Relaxed point defects in Ta2Si (I4/mcm)

Each is one defect in a periodic cell, named by the atoms that it adds and removes. Nearby atoms may have rearranged, and its site needn't be the most stable one. Unless it was free, the lattice is the bulk crystal's, which may come from another functional.

Cu in place of one Ta atom (CuSi16Ta31), relaxed in PBEsol:
48
Lattice="6.1372 -6.1372 5.0381 6.1372 6.1372 5.0381 -6.1372 6.1372 5.0381" pbc="T T T"
Si 0.007 0.006 1.258
Ta 2.083 -0.987 2.521
Ta 0.999 2.083 2.5
Si 3.077 -3.063 3.784
Si -0.001 0.01 3.777
Si -3.056 3.066 3.777
Si 3.082 3.075 3.779
Ta 5.188 -4.021 5.04
Ta 4.024 -0.974 5.04
Ta 2.064 1.015 5.04
Ta 5.172 2.05 5.04
Ta -0.991 2.076 5.04
Ta 1.015 4.081 5.04
Ta -2.051 5.131 5.04
Ta 4.075 5.144 5.04
Si 3.077 -3.063 6.296
Si -0.001 0.01 6.303
Si 6.148 -0.035 6.289
Si -3.056 3.066 6.303
Si 3.082 3.075 6.301
Si 0.009 6.148 6.301
Ta 5.154 -2.072 7.538
Ta 8.198 -1.01 7.528
Ta 4.06 7.127 7.523
Ta 2.083 -0.988 7.559
Ta 4.093 1.022 7.559
Ta 0.999 2.083 7.58
Ta 7.132 2.074 7.552
Ta -0.983 4.065 7.58
Ta 5.144 4.061 7.566
Ta 2.061 5.127 7.589
Ta -2.044 7.159 7.559
Ta 0.995 8.211 7.566
Si 0.007 0.006 8.822
Si 6.146 0.011 8.817
Si 3.035 3.077 8.829
Si 0.01 6.102 8.829
Ta 2.096 0.953 10.078
Ta 8.215 1.004 10.078
Ta 5.12 2.1 10.078
Cu 0.987 4.055 10.078
Ta 7.141 4.068 10.078
Ta 4.078 5.142 10.078
Ta 2.075 7.144 10.078
Ta 1.002 10.208 10.078
Si 3.036 3.077 11.327
Ta 5.144 4.061 12.59
Ta 4.06 7.126 12.633

Cu in place of one Si atom (CuSi15Ta32), relaxed in PBEsol:
48
Lattice="6.1372 -6.1372 5.0381 6.1372 6.1372 5.0381 -6.1372 6.1372 5.0381" pbc="T T T"
Cu 0.006 0.003 1.262
Ta 2.086 -0.996 2.513
Ta 1.005 2.084 2.513
Si 0.006 0.004 3.719
Si 3.075 -3.065 3.781
Si -3.065 3.07 3.78
Si 3.073 3.073 3.781
Ta 5.143 -4.055 5.048
Ta 4.071 -0.989 5.039
Ta 2.069 0.997 5.031
Ta -0.989 2.067 5.031
Ta 5.147 2.078 5.045
Ta 0.998 4.068 5.039
Ta -2.07 5.143 5.044
Ta 4.063 5.14 5.049
Si 3.068 -3.061 6.299
Si 0.005 0.003 6.299
Si 6.142 0.003 6.3
Si -3.058 3.066 6.3
Si 3.068 3.066 6.3
Si 0.005 6.14 6.299
Ta 5.145 -2.073 7.555
Ta 2.069 -0.991 7.567
Ta 8.214 -0.99 7.56
Ta 4.07 0.995 7.56
Ta 0.998 2.066 7.568
Ta 7.139 2.078 7.555
Ta -0.987 4.069 7.56
Ta 5.143 4.061 7.551
Ta 2.08 5.144 7.555
Ta -2.07 7.138 7.555
Ta 4.062 7.14 7.55
Ta 0.998 8.212 7.559
Si 6.142 0.002 8.818
Si 3.075 3.07 8.818
Si 0.005 6.14 8.818
Si 0.006 0.003 8.879
Ta 2.086 1.003 10.086
Ta 8.217 0.998 10.082
Ta 5.15 2.074 10.077
Ta 1.002 4.065 10.082
Ta 7.135 4.077 10.068
Ta 4.079 5.147 10.069
Ta 2.077 7.133 10.077
Ta 1.005 10.197 10.087
Si 3.08 3.078 11.337
Ta 5.149 4.077 12.606
Ta 4.079 7.132 12.606
